Relaxed point defects in MnFe7 (I4/mmm)

Each is one defect in a periodic cell, named by the atoms that it adds and removes. Nearby atoms may have rearranged, and its site needn't be the most stable one. Unless it was free, the lattice is the bulk crystal's, which may come from another functional.

One interstitial Ne atom (Fe63Mn9Ne, net moment 203 μB), relaxed in r2SCAN with the lattice free:
73
Lattice="-6.1701 -6.1708 5.9017 -6.1696 6.1696 5.9006 -6.1702 6.1702 -5.9027" pbc="T T T"
Fe -8.199 4.085 -2.974
Fe -8.196 8.194 -2.975
Fe -10.25 3.816 -1.618
Fe -7.93 6.136 -1.618
Fe -10.251 8.476 -1.622
Fe -8.212 2.046 -1.533
Fe -4.083 2.059 -1.521
Fe -6.16 4.098 -1.533
Ne -10.276 6.162 -1.349
Fe -10.253 1.987 0.01
Fe -6.163 2.049 -0.027
Mn -12.274 4.117 0.009
Mn -8.234 4.12 0.011
Mn -12.276 8.162 0.011
Mn -8.232 8.16 0.009
Fe -10.242 6.128 0.678
Fe -10.255 -0.032 1.502
Fe -6.192 -0.031 1.458
Fe -1.97 -0.03 1.455
Fe -12.312 2.034 1.509
Fe -8.195 2.035 1.509
Fe -4.083 2.078 1.458
Fe -6.149 4.08 1.509
Fe -12.312 10.244 1.509
Fe -10.254 3.954 1.627
Fe -12.428 6.139 1.623
Fe -8.068 6.14 1.627
Fe -10.253 8.314 1.623
Fe -4.077 -0.037 2.506
Fe -6.138 -2.088 2.928
Fe -12.243 -0.032 2.874
Fe -8.268 -0.032 2.869
Fe -6.141 2.027 2.925
Fe -10.254 -2.052 2.982
Fe -10.254 1.985 2.984
Fe -12.325 4.067 2.962
Fe -8.181 4.067 2.963
Fe -14.403 6.139 2.981
Fe -12.324 8.21 2.961
Fe -10.252 6.138 3.074
Fe -6.42 -0.033 4.28
Fe -6.124 -4.124 4.368
Fe -8.177 -2.072 4.368
Fe -10.254 -0.034 4.362
Fe -12.33 2.01 4.367
Fe -8.176 2.009 4.367
Fe -10.253 4.048 4.38
Fe -14.382 4.062 4.367
Fe -6.124 4.062 4.367
Fe -16.421 6.14 4.361
Fe -12.343 6.139 4.379
Fe -8.162 6.139 4.38
Mn -10.252 6.138 5.848
Fe -8.173 -4.121 5.875
Mn -10.253 -2.057 5.873
Fe -12.271 -0.031 5.911
Fe -8.235 -0.031 5.914
Mn -10.253 1.992 5.87
Fe -16.423 4.12 5.913
Fe -12.333 4.058 5.874
Fe -8.172 4.058 5.874
Mn -18.447 6.138 5.869
Mn -14.397 6.138 5.872
Fe -8.186 -2.091 7.411
Fe -10.252 -0.03 7.404
Fe -12.318 2.027 7.41
Fe -8.188 2.028 7.412
Fe -10.253 4.026 7.356
Fe -14.363 4.071 7.41
Fe -10.252 -2.017 8.771
Fe -10.252 1.958 8.775
Fe -12.269 -0.031 8.886
Fe -14.351 2.04 8.864
